Relaxed structures from a DFT study of these cases:
- trimethylgallium adsorbed on bare TiN(100)
- the reaction GaMe3 → C3H8Ga* + H* (by C-H scission, with the H going to the surface's N; GaMe3 = trimethylgallium) on bare TiN(100)
- the reaction GaMe3 → GaMe2* + Me* (GaMe3 = trimethylgallium) on bare TiN(100)
- the reaction GaMe3 → C3H8Ga* + H* (by C-H scission, on the surface's metal atoms; GaMe3 = trimethylgallium) on bare TiN(100)

They can include metastable forms and reference structures, such as a clean host or a free molecule. Learned potentials proposed many of the starting structures, and made any amorphous part.

A slab (C3GaH9N52Ti52), relaxed in r2SCAN+rVV10 with the first 52 atoms held:
117
Lattice="10.77 0 0 0 10.77 0 0 0 25" pbc="T T F"
N 0 0 6
Ti 2.071 0.414 6
N 4.142 0.828 6
Ti 6.214 1.243 6
N 8.285 1.657 6
Ti 10.356 2.071 6
N 1.657 2.485 6
Ti 3.728 2.9 6
N 5.799 3.314 6
Ti 7.87 3.728 6
N 9.942 4.142 6
Ti 1.243 4.557 6
N 3.314 4.971 6
Ti 5.385 5.385 6
N 7.456 5.799 6
Ti 9.527 6.214 6
N 0.828 6.628 6
Ti 2.9 7.042 6
N 4.971 7.456 6
Ti 7.042 7.87 6
N 9.113 8.285 6
Ti 0.414 8.699 6
N 2.485 9.113 6
Ti 4.557 9.527 6
N 6.628 9.942 6
Ti 8.699 10.356 6
Ti 0 0 8.112
N 2.071 0.414 8.112
Ti 4.142 0.828 8.112
N 6.214 1.243 8.112
Ti 8.285 1.657 8.112
N 10.356 2.071 8.112
Ti 1.657 2.485 8.112
N 3.728 2.9 8.112
Ti 5.799 3.314 8.112
N 7.87 3.728 8.112
Ti 9.942 4.142 8.112
N 1.243 4.557 8.112
Ti 3.314 4.971 8.112
N 5.385 5.385 8.112
Ti 7.456 5.799 8.112
N 9.527 6.214 8.112
Ti 0.828 6.628 8.112
N 2.9 7.042 8.112
Ti 4.971 7.456 8.112
N 7.042 7.87 8.112
Ti 9.113 8.285 8.112
N 0.414 8.699 8.112
Ti 2.485 9.113 8.112
N 4.557 9.527 8.112
Ti 6.628 9.942 8.112
N 8.699 10.356 8.112
Ti 2.068 0.406 10.221
N 4.142 0.828 10.237
Ti 6.215 1.244 10.22
N 8.286 1.655 10.239
Ti 10.356 2.065 10.227
N 1.656 2.488 10.238
Ti 3.729 2.899 10.22
N 5.8 3.315 10.236
Ti 7.869 3.732 10.218
N 9.941 4.144 10.241
Ti 1.241 4.572 10.229
N 3.314 4.972 10.237
Ti 5.384 5.385 10.22
N 7.459 5.801 10.24
Ti 9.539 6.232 10.249
N 0.826 6.628 10.247
Ti 2.879 7.042 10.234
N 4.97 7.456 10.241
Ti 7.059 7.873 10.229
N 9.114 8.286 10.247
N 2.482 9.11 10.241
Ti 4.553 9.526 10.227
N 6.628 9.941 10.238
Ti 8.708 10.342 10.235
N 0.001 10.765 10.242
Ti 0.405 8.684 10.271
Ti 0.003 0.052 12.24
Ti 4.143 0.84 12.23
Ti 8.277 1.657 12.232
Ti 1.664 2.495 12.229
Ti 5.8 3.312 12.232
Ti 9.932 4.127 12.233
Ti 3.33 4.967 12.231
Ti 7.454 5.785 12.232
Ti 4.978 7.451 12.232
Ti 2.535 9.13 12.24
Ti 6.61 9.952 12.232
Ti 0.842 6.574 12.296
Ti 9.057 8.283 12.297
N 2.077 0.423 12.359
N 6.213 1.246 12.387
N 10.356 2.072 12.399
N 3.732 2.9 12.387
N 7.867 3.725 12.386
N 1.25 4.542 12.375
N 5.386 5.381 12.387
N 9.518 6.198 12.384
N 2.914 7.041 12.371
N 7.026 7.867 12.377
N 0.419 8.707 12.448
N 4.557 9.533 12.398
N 8.692 10.368 12.372
H 0.928 5.745 14.444
H 8.259 8.042 14.444
Ga 0.257 8.463 14.498
C 1.068 6.684 14.993
C 9.073 8.532 14.993
H 0.868 0.19 15.052
H 2.33 9.981 15.052
H 2.137 6.794 15.183
H 8.764 9.561 15.183
C 1.266 9.972 15.308
H 0.567 6.498 15.95
H 9.093 7.997 15.949
H 1.195 9.866 16.394

A slab (C3GaH9N52Ti52), relaxed in r2SCAN+rVV10 with the first 52 atoms held:
117
Lattice="10.77 0 0 0 10.77 0 0 0 25" pbc="T T F"
N 0 0 6
Ti 2.071 0.414 6
N 4.142 0.828 6
Ti 6.214 1.243 6
N 8.285 1.657 6
Ti 10.356 2.071 6
N 1.657 2.485 6
Ti 3.728 2.9 6
N 5.799 3.314 6
Ti 7.87 3.728 6
N 9.942 4.142 6
Ti 1.243 4.557 6
N 3.314 4.971 6
Ti 5.385 5.385 6
N 7.456 5.799 6
Ti 9.527 6.214 6
N 0.828 6.628 6
Ti 2.9 7.042 6
N 4.971 7.456 6
Ti 7.042 7.87 6
N 9.113 8.285 6
Ti 0.414 8.699 6
N 2.485 9.113 6
Ti 4.557 9.527 6
N 6.628 9.942 6
Ti 8.699 10.356 6
Ti 0 0 8.112
N 2.071 0.414 8.112
Ti 4.142 0.828 8.112
N 6.214 1.243 8.112
Ti 8.285 1.657 8.112
N 10.356 2.071 8.112
Ti 1.657 2.485 8.112
N 3.728 2.9 8.112
Ti 5.799 3.314 8.112
N 7.87 3.728 8.112
Ti 9.942 4.142 8.112
N 1.243 4.557 8.112
Ti 3.314 4.971 8.112
N 5.385 5.385 8.112
Ti 7.456 5.799 8.112
N 9.527 6.214 8.112
Ti 0.828 6.628 8.112
N 2.9 7.042 8.112
Ti 4.971 7.456 8.112
N 7.042 7.87 8.112
Ti 9.113 8.285 8.112
N 0.414 8.699 8.112
Ti 2.485 9.113 8.112
N 4.557 9.527 8.112
Ti 6.628 9.942 8.112
N 8.699 10.356 8.112
Ti 2.065 0.409 10.223
N 4.142 0.828 10.237
Ti 6.217 1.244 10.22
N 8.287 1.655 10.24
Ti 10.357 2.062 10.231
N 1.656 2.488 10.239
Ti 3.729 2.899 10.22
N 5.801 3.314 10.236
Ti 7.871 3.731 10.218
N 9.942 4.144 10.242
Ti 1.241 4.57 10.233
N 3.314 4.971 10.237
Ti 5.384 5.384 10.219
N 7.459 5.8 10.239
Ti 9.537 6.232 10.247
N 0.825 6.629 10.247
Ti 2.88 7.041 10.229
N 4.97 7.456 10.239
Ti 7.059 7.873 10.226
N 9.113 8.286 10.246
N 2.482 9.111 10.239
Ti 4.554 9.527 10.225
N 6.63 9.942 10.238
Ti 8.711 10.343 10.24
N 0.001 10.765 10.244
Ti 0.401 8.689 10.271
Ti 4.143 0.838 12.23
Ti 8.278 1.657 12.235
Ti 1.665 2.497 12.232
Ti 5.799 3.312 12.232
Ti 9.934 4.13 12.236
Ti 3.329 4.968 12.232
Ti 7.452 5.782 12.23
Ti 4.978 7.451 12.229
Ti 2.537 9.125 12.231
Ti 6.611 9.952 12.231
Ti 0.006 0.052 12.255
Ti 0.844 6.579 12.286
Ti 9.053 8.277 12.3
N 2.081 0.422 12.359
N 6.213 1.246 12.387
N 10.357 2.075 12.4
N 3.733 2.9 12.387
N 7.867 3.725 12.386
N 1.25 4.548 12.388
N 5.386 5.381 12.387
N 9.519 6.198 12.384
N 2.913 7.042 12.366
N 7.023 7.865 12.367
N 0.419 8.705 12.445
N 4.557 9.531 12.396
N 8.69 10.367 12.375
H 8.201 7.893 14.417
H 1 5.934 14.527
Ga 0.18 8.553 14.497
H 0.391 0.395 14.828
C 8.983 8.435 14.959
C 1.144 6.885 15.059
H 1.947 10.402 15.145
H 2.219 7.041 15.159
H 8.598 9.434 15.175
C 0.868 10.266 15.243
H 9.066 7.888 15.905
H 0.732 6.689 16.054
H 0.619 10.264 16.309

A slab (C3GaH9N52Ti52), relaxed in r2SCAN+rVV10 with the first 52 atoms held:
117
Lattice="10.77 0 0 0 10.77 0 0 0 25" pbc="T T F"
N 0 0 6
Ti 2.071 0.414 6
N 4.142 0.828 6
Ti 6.214 1.243 6
N 8.285 1.657 6
Ti 10.356 2.071 6
N 1.657 2.485 6
Ti 3.728 2.9 6
N 5.799 3.314 6
Ti 7.87 3.728 6
N 9.942 4.142 6
Ti 1.243 4.557 6
N 3.314 4.971 6
Ti 5.385 5.385 6
N 7.456 5.799 6
Ti 9.527 6.214 6
N 0.828 6.628 6
Ti 2.9 7.042 6
N 4.971 7.456 6
Ti 7.042 7.87 6
N 9.113 8.285 6
Ti 0.414 8.699 6
N 2.485 9.113 6
Ti 4.557 9.527 6
N 6.628 9.942 6
Ti 8.699 10.356 6
Ti 0 0 8.112
N 2.071 0.414 8.112
Ti 4.142 0.828 8.112
N 6.214 1.243 8.112
Ti 8.285 1.657 8.112
N 10.356 2.071 8.112
Ti 1.657 2.485 8.112
N 3.728 2.9 8.112
Ti 5.799 3.314 8.112
N 7.87 3.728 8.112
Ti 9.942 4.142 8.112
N 1.243 4.557 8.112
Ti 3.314 4.971 8.112
N 5.385 5.385 8.112
Ti 7.456 5.799 8.112
N 9.527 6.214 8.112
Ti 0.828 6.628 8.112
N 2.9 7.042 8.112
Ti 4.971 7.456 8.112
N 7.042 7.87 8.112
Ti 9.113 8.285 8.112
N 0.414 8.699 8.112
Ti 2.485 9.113 8.112
N 4.557 9.527 8.112
Ti 6.628 9.942 8.112
N 8.699 10.356 8.112
Ti 2.069 0.413 10.225
N 4.144 0.828 10.238
Ti 6.225 1.229 10.239
N 8.286 1.653 10.244
Ti 10.351 2.064 10.222
N 1.657 2.485 10.236
Ti 3.732 2.901 10.219
N 5.802 3.311 10.241
Ti 7.871 3.72 10.23
N 9.941 4.144 10.238
Ti 1.244 4.556 10.22
N 3.315 4.971 10.236
Ti 5.387 5.387 10.218
N 7.457 5.802 10.242
Ti 9.525 6.227 10.232
N 0.828 6.629 10.237
Ti 2.898 7.041 10.219
N 4.974 7.457 10.239
Ti 7.053 7.89 10.248
N 9.111 8.286 10.246
Ti 0.396 8.698 10.23
N 2.485 9.112 10.239
Ti 4.573 9.53 10.226
N 6.627 9.942 10.246
N 10.766 10.767 10.24
Ti 8.685 10.346 10.271
Ti 0.052 0.013 12.233
Ti 4.124 0.839 12.232
Ti 1.658 2.496 12.23
Ti 5.793 3.312 12.235
Ti 9.949 4.154 12.231
Ti 3.316 4.969 12.231
Ti 7.448 5.786 12.236
Ti 0.844 6.624 12.232
Ti 4.967 7.439 12.23
Ti 2.493 9.107 12.229
Ti 8.291 1.709 12.253
Ti 9.13 8.236 12.288
Ti 6.567 9.936 12.3
N 2.072 0.418 12.397
N 6.205 1.254 12.374
N 10.366 2.078 12.359
N 3.728 2.903 12.386
N 7.872 3.731 12.401
N 1.248 4.557 12.386
N 5.382 5.382 12.386
N 9.535 6.204 12.387
N 2.901 7.038 12.387
N 7.034 7.855 12.383
N 0.428 8.699 12.368
N 4.538 9.522 12.367
N 8.704 10.363 12.445
H 5.713 9.584 14.412
H 9.281 7.561 14.508
Ga 8.471 10.196 14.495
H 8.742 2.028 14.848
C 9.412 8.51 15.048
C 6.504 10.106 14.961
H 6.139 0.34 15.184
H 10.28 1.228 15.152
H 10.485 8.663 15.172
C 9.199 1.116 15.256
H 6.574 9.549 15.902
H 8.979 8.306 16.033
H 8.959 1.112 16.324

A slab (C3GaH9N52Ti52), relaxed in r2SCAN+rVV10 with the first 52 atoms held:
117
Lattice="10.77 0 0 0 10.77 0 0 0 25" pbc="T T F"
N 0 0 6
Ti 2.071 0.414 6
N 4.142 0.828 6
Ti 6.214 1.243 6
N 8.285 1.657 6
Ti 10.356 2.071 6
N 1.657 2.485 6
Ti 3.728 2.9 6
N 5.799 3.314 6
Ti 7.87 3.728 6
N 9.942 4.142 6
Ti 1.243 4.557 6
N 3.314 4.971 6
Ti 5.385 5.385 6
N 7.456 5.799 6
Ti 9.527 6.214 6
N 0.828 6.628 6
Ti 2.9 7.042 6
N 4.971 7.456 6
Ti 7.042 7.87 6
N 9.113 8.285 6
Ti 0.414 8.699 6
N 2.485 9.113 6
Ti 4.557 9.527 6
N 6.628 9.942 6
Ti 8.699 10.356 6
Ti 0 0 8.112
N 2.071 0.414 8.112
Ti 4.142 0.828 8.112
N 6.214 1.243 8.112
Ti 8.285 1.657 8.112
N 10.356 2.071 8.112
Ti 1.657 2.485 8.112
N 3.728 2.9 8.112
Ti 5.799 3.314 8.112
N 7.87 3.728 8.112
Ti 9.942 4.142 8.112
N 1.243 4.557 8.112
Ti 3.314 4.971 8.112
N 5.385 5.385 8.112
Ti 7.456 5.799 8.112
N 9.527 6.214 8.112
Ti 0.828 6.628 8.112
N 2.9 7.042 8.112
Ti 4.971 7.456 8.112
N 7.042 7.87 8.112
Ti 9.113 8.285 8.112
N 0.414 8.699 8.112
Ti 2.485 9.113 8.112
N 4.557 9.527 8.112
Ti 6.628 9.942 8.112
N 8.699 10.356 8.112
Ti 2.067 0.413 10.228
N 4.143 0.828 10.239
Ti 6.222 1.229 10.235
N 8.286 1.653 10.241
Ti 10.354 2.062 10.221
N 1.657 2.485 10.237
Ti 3.73 2.902 10.22
N 5.801 3.312 10.239
Ti 7.871 3.723 10.227
N 9.941 4.144 10.238
Ti 1.244 4.557 10.22
N 3.315 4.972 10.236
Ti 5.384 5.389 10.218
N 7.455 5.802 10.24
Ti 9.524 6.229 10.229
N 0.828 6.629 10.237
Ti 2.898 7.043 10.219
N 4.974 7.458 10.24
Ti 7.054 7.889 10.249
N 9.111 8.285 10.247
Ti 0.395 8.7 10.235
N 2.485 9.113 10.241
Ti 4.573 9.53 10.23
N 6.629 9.942 10.247
N 10.767 10.767 10.242
Ti 8.69 10.341 10.272
Ti 0.049 0.016 12.242
Ti 4.124 0.839 12.233
Ti 8.287 1.71 12.238
Ti 1.658 2.497 12.23
Ti 5.791 3.313 12.232
Ti 9.949 4.153 12.229
Ti 3.315 4.97 12.232
Ti 7.446 5.783 12.233
Ti 0.845 6.625 12.231
Ti 4.969 7.443 12.232
Ti 2.493 9.108 12.232
Ti 9.126 8.231 12.298
Ti 6.571 9.943 12.296
N 2.072 0.42 12.399
N 6.206 1.256 12.372
N 10.361 2.08 12.36
N 3.727 2.904 12.386
N 7.871 3.73 12.399
N 1.247 4.558 12.386
N 5.382 5.382 12.386
N 9.534 6.198 12.374
N 2.901 7.039 12.387
N 7.033 7.855 12.383
N 0.428 8.698 12.372
N 4.542 9.524 12.378
N 8.704 10.365 12.448
H 9.203 7.381 14.438
H 5.786 9.713 14.451
Ga 8.552 10.11 14.498
H 10.662 0.813 15.036
C 9.346 8.321 14.985
C 6.602 10.2 15.001
H 9.217 1.816 15.081
H 6.299 0.462 15.185
H 10.415 8.425 15.18
C 9.602 0.818 15.312
H 8.839 8.14 15.94
H 6.616 9.67 15.959
H 9.553 0.692 16.398

A slab (C3GaH9N52Ti52), relaxed in r2SCAN+rVV10 with the first 52 atoms held:
117
Lattice="10.77 0 0 0 10.77 0 0 0 25" pbc="T T F"
N 0 0 6
Ti 2.071 0.414 6
N 4.142 0.828 6
Ti 6.214 1.243 6
N 8.285 1.657 6
Ti 10.356 2.071 6
N 1.657 2.485 6
Ti 3.728 2.9 6
N 5.799 3.314 6
Ti 7.87 3.728 6
N 9.942 4.142 6
Ti 1.243 4.557 6
N 3.314 4.971 6
Ti 5.385 5.385 6
N 7.456 5.799 6
Ti 9.527 6.214 6
N 0.828 6.628 6
Ti 2.9 7.042 6
N 4.971 7.456 6
Ti 7.042 7.87 6
N 9.113 8.285 6
Ti 0.414 8.699 6
N 2.485 9.113 6
Ti 4.557 9.527 6
N 6.628 9.942 6
Ti 8.699 10.356 6
Ti 0 0 8.112
N 2.071 0.414 8.112
Ti 4.142 0.828 8.112
N 6.214 1.243 8.112
Ti 8.285 1.657 8.112
N 10.356 2.071 8.112
Ti 1.657 2.485 8.112
N 3.728 2.9 8.112
Ti 5.799 3.314 8.112
N 7.87 3.728 8.112
Ti 9.942 4.142 8.112
N 1.243 4.557 8.112
Ti 3.314 4.971 8.112
N 5.385 5.385 8.112
Ti 7.456 5.799 8.112
N 9.527 6.214 8.112
Ti 0.828 6.628 8.112
N 2.9 7.042 8.112
Ti 4.971 7.456 8.112
N 7.042 7.87 8.112
Ti 9.113 8.285 8.112
N 0.414 8.699 8.112
Ti 2.485 9.113 8.112
N 4.557 9.527 8.112
Ti 6.628 9.942 8.112
N 8.699 10.356 8.112
Ti 2.067 0.395 10.24
N 4.14 0.828 10.238
Ti 6.214 1.245 10.22
N 8.285 1.657 10.237
Ti 10.358 2.064 10.231
N 1.657 2.484 10.243
Ti 3.726 2.898 10.22
N 5.798 3.314 10.236
Ti 7.869 3.729 10.22
N 9.942 4.142 10.239
Ti 1.24 4.571 10.232
N 3.311 4.974 10.241
Ti 5.381 5.383 10.218
N 7.458 5.8 10.238
Ti 9.54 6.22 10.231
N 0.828 6.63 10.247
Ti 2.882 7.054 10.248
N 4.969 7.455 10.239
Ti 7.046 7.87 10.225
N 9.118 8.286 10.239
N 2.486 9.112 10.246
Ti 4.54 9.524 10.226
N 6.626 9.941 10.237
Ti 8.711 10.356 10.222
N 0.003 10.767 10.244
Ti 0.43 8.696 10.271
Ti 4.146 0.844 12.231
Ti 8.271 1.658 12.231
Ti 1.662 2.495 12.236
Ti 5.799 3.315 12.232
Ti 9.932 4.125 12.234
Ti 3.324 4.97 12.235
Ti 7.457 5.79 12.23
Ti 4.99 7.444 12.23
Ti 9.06 8.282 12.231
Ti 6.619 9.948 12.227
Ti 10.751 0.048 12.256
Ti 0.824 6.574 12.286
Ti 2.545 9.123 12.3
N 2.074 0.428 12.376
N 6.212 1.246 12.387
N 10.349 2.073 12.4
N 3.731 2.901 12.387
N 7.866 3.727 12.386
N 1.243 4.546 12.39
N 5.387 5.381 12.386
N 9.514 6.207 12.367
N 2.913 7.032 12.383
N 7.041 7.869 12.397
N 0.407 8.702 12.444
N 4.575 9.534 12.366
N 8.688 10.358 12.359
H 3.479 9.108 14.407
H 0.931 5.926 14.532
Ga 0.687 8.658 14.495
H 10.272 0.227 14.822
C 2.551 9.295 14.957
C 0.43 6.75 15.061
H 9.121 9.703 15.141
H 10.147 6.481 15.156
C 10.171 9.985 15.238
H 2.52 10.361 15.189
H 2.693 8.744 15.893
H 0.881 6.728 16.059
H 10.402 10.08 16.304

A slab (C3GaH9N52Ti52), relaxed in r2SCAN+rVV10 with the first 52 atoms held:
117
Lattice="10.77 0 0 0 10.77 0 0 0 25" pbc="T T F"
N 0 0 6
Ti 2.071 0.414 6
N 4.142 0.828 6
Ti 6.214 1.243 6
N 8.285 1.657 6
Ti 10.356 2.071 6
N 1.657 2.485 6
Ti 3.728 2.9 6
N 5.799 3.314 6
Ti 7.87 3.728 6
N 9.942 4.142 6
Ti 1.243 4.557 6
N 3.314 4.971 6
Ti 5.385 5.385 6
N 7.456 5.799 6
Ti 9.527 6.214 6
N 0.828 6.628 6
Ti 2.9 7.042 6
N 4.971 7.456 6
Ti 7.042 7.87 6
N 9.113 8.285 6
Ti 0.414 8.699 6
N 2.485 9.113 6
Ti 4.557 9.527 6
N 6.628 9.942 6
Ti 8.699 10.356 6
Ti 0 0 8.112
N 2.071 0.414 8.112
Ti 4.142 0.828 8.112
N 6.214 1.243 8.112
Ti 8.285 1.657 8.112
N 10.356 2.071 8.112
Ti 1.657 2.485 8.112
N 3.728 2.9 8.112
Ti 5.799 3.314 8.112
N 7.87 3.728 8.112
Ti 9.942 4.142 8.112
N 1.243 4.557 8.112
Ti 3.314 4.971 8.112
N 5.385 5.385 8.112
Ti 7.456 5.799 8.112
N 9.527 6.214 8.112
Ti 0.828 6.628 8.112
N 2.9 7.042 8.112
Ti 4.971 7.456 8.112
N 7.042 7.87 8.112
Ti 9.113 8.285 8.112
N 0.414 8.699 8.112
Ti 2.485 9.113 8.112
N 4.557 9.527 8.112
Ti 6.628 9.942 8.112
N 8.699 10.356 8.112
N 0.001 0 10.246
Ti 2.058 0.398 10.247
N 4.139 0.825 10.241
Ti 6.216 1.241 10.22
N 8.286 1.655 10.238
Ti 10.359 2.055 10.225
N 1.658 2.484 10.238
Ti 3.731 2.895 10.218
N 5.799 3.312 10.236
Ti 7.868 3.729 10.219
N 9.941 4.141 10.237
Ti 1.242 4.561 10.224
N 3.314 4.972 10.237
Ti 5.384 5.384 10.221
N 7.456 5.8 10.237
Ti 9.527 6.227 10.223
N 0.827 6.632 10.238
Ti 2.893 7.053 10.229
N 4.972 7.456 10.24
Ti 7.049 7.873 10.231
N 9.115 8.288 10.244
N 2.483 9.112 10.248
Ti 4.544 9.525 10.233
N 6.629 9.941 10.243
Ti 8.718 10.35 10.241
Ti 0.415 8.715 10.271
Ti 4.142 0.838 12.235
Ti 8.269 1.661 12.231
Ti 1.67 2.505 12.23
Ti 5.798 3.313 12.232
Ti 9.935 4.134 12.227
Ti 3.324 4.972 12.23
Ti 7.455 5.785 12.231
Ti 0.832 6.574 12.23
Ti 4.987 7.447 12.235
Ti 6.617 9.948 12.236
Ti 10.762 0.06 12.3
Ti 9.065 8.266 12.262
Ti 2.538 9.108 12.281
N 2.081 0.428 12.382
N 6.212 1.246 12.387
N 10.35 2.09 12.365
N 3.732 2.902 12.386
N 7.867 3.727 12.387
N 1.245 4.556 12.396
N 5.386 5.38 12.387
N 9.526 6.201 12.359
N 2.906 7.029 12.365
N 7.04 7.863 12.399
N 0.412 8.693 12.444
N 4.565 9.528 12.395
N 8.685 10.36 12.377
H 0.061 1.002 14.412
Ga 0.405 8.966 14.496
H 3.11 9.184 14.585
H 8.772 7.851 14.75
C 10.6 0.081 14.956
H 10.028 6.678 15.139
H 2.566 7.598 15.132
C 2.291 8.652 15.094
H 9.531 0.091 15.177
C 9.77 7.737 15.197
H 0.376 0.196 15.899
H 2.317 9.049 16.114
H 9.642 8.002 16.251

A slab (C3GaH9N52Ti52), relaxed in r2SCAN+rVV10 with the first 52 atoms held:
117
Lattice="10.77 0 0 0 10.77 0 0 0 25" pbc="T T F"
N 0 0 6
Ti 2.071 0.414 6
N 4.142 0.828 6
Ti 6.214 1.243 6
N 8.285 1.657 6
Ti 10.356 2.071 6
N 1.657 2.485 6
Ti 3.728 2.9 6
N 5.799 3.314 6
Ti 7.87 3.728 6
N 9.942 4.142 6
Ti 1.243 4.557 6
N 3.314 4.971 6
Ti 5.385 5.385 6
N 7.456 5.799 6
Ti 9.527 6.214 6
N 0.828 6.628 6
Ti 2.9 7.042 6
N 4.971 7.456 6
Ti 7.042 7.87 6
N 9.113 8.285 6
Ti 0.414 8.699 6
N 2.485 9.113 6
Ti 4.557 9.527 6
N 6.628 9.942 6
Ti 8.699 10.356 6
Ti 0 0 8.112
N 2.071 0.414 8.112
Ti 4.142 0.828 8.112
N 6.214 1.243 8.112
Ti 8.285 1.657 8.112
N 10.356 2.071 8.112
Ti 1.657 2.485 8.112
N 3.728 2.9 8.112
Ti 5.799 3.314 8.112
N 7.87 3.728 8.112
Ti 9.942 4.142 8.112
N 1.243 4.557 8.112
Ti 3.314 4.971 8.112
N 5.385 5.385 8.112
Ti 7.456 5.799 8.112
N 9.527 6.214 8.112
Ti 0.828 6.628 8.112
N 2.9 7.042 8.112
Ti 4.971 7.456 8.112
N 7.042 7.87 8.112
Ti 9.113 8.285 8.112
N 0.414 8.699 8.112
Ti 2.485 9.113 8.112
N 4.557 9.527 8.112
Ti 6.628 9.942 8.112
N 8.699 10.356 8.112
Ti 2.042 0.399 10.24
N 4.138 0.825 10.239
Ti 6.221 1.241 10.226
N 8.286 1.656 10.237
Ti 10.36 2.046 10.229
N 1.657 2.482 10.238
Ti 3.723 2.896 10.222
N 5.797 3.314 10.234
Ti 7.875 3.728 10.224
N 9.943 4.139 10.24
Ti 1.241 4.554 10.23
N 3.315 4.973 10.233
Ti 5.386 5.387 10.215
N 7.456 5.8 10.235
Ti 9.527 6.222 10.227
N 0.827 6.633 10.235
Ti 2.897 7.05 10.22
N 4.972 7.458 10.234
Ti 7.047 7.874 10.223
N 9.114 8.286 10.245
Ti 0.413 8.718 10.24
N 2.484 9.112 10.244
Ti 4.546 9.523 10.224
N 6.632 9.941 10.239
Ti 8.73 10.356 10.238
N -0.001 -0.001 10.255
Ti 4.163 0.823 12.231
Ti 8.185 1.654 12.227
Ti 1.75 2.513 12.227
Ti 5.777 3.323 12.23
Ti 9.927 4.226 12.226
Ti 3.32 4.987 12.227
Ti 7.44 5.793 12.23
Ti 0.844 6.615 12.227
Ti 4.981 7.451 12.23
Ti 6.619 9.93 12.23
Ti 9.073 8.248 12.268
Ti 2.536 9.106 12.27
N 2.086 0.425 12.364
N 6.207 1.24 12.4
N 10.341 2.133 12.438
N 3.736 2.904 12.398
N 7.864 3.73 12.386
N 1.247 4.56 12.394
N 5.384 5.386 12.384
N 9.52 6.209 12.375
N 2.912 7.032 12.358
N 7.034 7.864 12.391
N 0.42 8.683 12.442
N 4.563 9.521 12.389
N 8.681 10.359 12.363
Ti 0.009 10.689 12.416
H 10.419 1.738 13.418
C 10.736 0.165 14.578
H 8.674 7.994 14.69
Ga 0.366 9.014 14.67
H 3.041 9.057 14.65
H 9.778 0.365 15.071
H 0.768 0.73 15.066
H 9.852 6.745 15.118
H 2.456 7.451 15.104
C 9.635 7.811 15.195
C 2.233 8.517 15.167
H 9.438 8.045 16.246
H 2.333 8.826 16.212

A slab (C3GaH9N52Ti52), relaxed in r2SCAN+rVV10 with the first 52 atoms held:
117
Lattice="10.77 0 0 0 10.77 0 0 0 25" pbc="T T F"
N 0 0 6
Ti 2.071 0.414 6
N 4.142 0.828 6
Ti 6.214 1.243 6
N 8.285 1.657 6
Ti 10.356 2.071 6
N 1.657 2.485 6
Ti 3.728 2.9 6
N 5.799 3.314 6
Ti 7.87 3.728 6
N 9.942 4.142 6
Ti 1.243 4.557 6
N 3.314 4.971 6
Ti 5.385 5.385 6
N 7.456 5.799 6
Ti 9.527 6.214 6
N 0.828 6.628 6
Ti 2.9 7.042 6
N 4.971 7.456 6
Ti 7.042 7.87 6
N 9.113 8.285 6
Ti 0.414 8.699 6
N 2.485 9.113 6
Ti 4.557 9.527 6
N 6.628 9.942 6
Ti 8.699 10.356 6
Ti 0 0 8.112
N 2.071 0.414 8.112
Ti 4.142 0.828 8.112
N 6.214 1.243 8.112
Ti 8.285 1.657 8.112
N 10.356 2.071 8.112
Ti 1.657 2.485 8.112
N 3.728 2.9 8.112
Ti 5.799 3.314 8.112
N 7.87 3.728 8.112
Ti 9.942 4.142 8.112
N 1.243 4.557 8.112
Ti 3.314 4.971 8.112
N 5.385 5.385 8.112
Ti 7.456 5.799 8.112
N 9.527 6.214 8.112
Ti 0.828 6.628 8.112
N 2.9 7.042 8.112
Ti 4.971 7.456 8.112
N 7.042 7.87 8.112
Ti 9.113 8.285 8.112
N 0.414 8.699 8.112
Ti 2.485 9.113 8.112
N 4.557 9.527 8.112
Ti 6.628 9.942 8.112
N 8.699 10.356 8.112
N 10.768 0.003 10.24
Ti 2.069 0.416 10.226
N 4.143 0.831 10.236
Ti 6.215 1.25 10.224
N 8.284 1.664 10.242
Ti 10.348 2.111 10.224
N 1.653 2.492 10.239
Ti 3.722 2.911 10.227
N 5.807 3.319 10.245
Ti 7.893 3.766 10.224
Ti 5.412 5.389 10.23
N 7.459 5.8 10.238
Ti 2.893 7.027 10.241
N 4.971 7.453 10.244
Ti 7.052 7.84 10.222
N 9.115 8.275 10.246
Ti 0.415 8.675 10.227
N 2.487 9.11 10.238
Ti 4.562 9.524 10.222
N 6.631 9.937 10.237
Ti 8.698 10.354 10.224
N 9.94 4.144 10.258
Ti 1.209 4.57 10.252
N 3.313 4.971 10.251
Ti 9.519 6.179 10.253
N 0.823 6.625 10.253
Ti 4.152 0.829 12.23
Ti 8.283 1.642 12.234
Ti 1.665 2.454 12.231
Ti 5.803 3.308 12.238
Ti 4.972 7.462 12.241
Ti 9.098 8.293 12.239
Ti 2.493 9.126 12.231
Ti 6.627 9.947 12.229
Ti 10.766 10.759 12.225
N 10.358 2.053 12.34
Ti 3.354 4.964 12.258
Ti 0.832 6.667 12.31
N 2.073 0.416 12.39
N 6.214 1.242 12.388
N 3.734 2.889 12.357
N 7.864 3.717 12.356
N 1.26 4.56 12.392
N 5.375 5.381 12.363
N 9.522 6.216 12.374
N 2.912 7.052 12.368
N 7.038 7.888 12.353
N 0.412 8.717 12.357
N 4.56 9.53 12.384
N 8.698 10.356 12.389
Ti 7.439 5.814 12.462
Ti 9.887 4.111 12.561
H 7.356 5.867 14.213
H 0.433 7.571 14.418
Ga 1.087 4.826 14.599
C 10.108 3.967 14.651
H 3.741 4.663 14.724
C 1.031 6.821 14.945
H 10.112 2.958 15.068
H 3.023 3.094 15.101
H 2.033 7.225 15.094
C 2.872 4.171 15.187
H 9.376 4.598 15.162
H 0.537 6.755 15.921
H 2.936 4.436 16.247
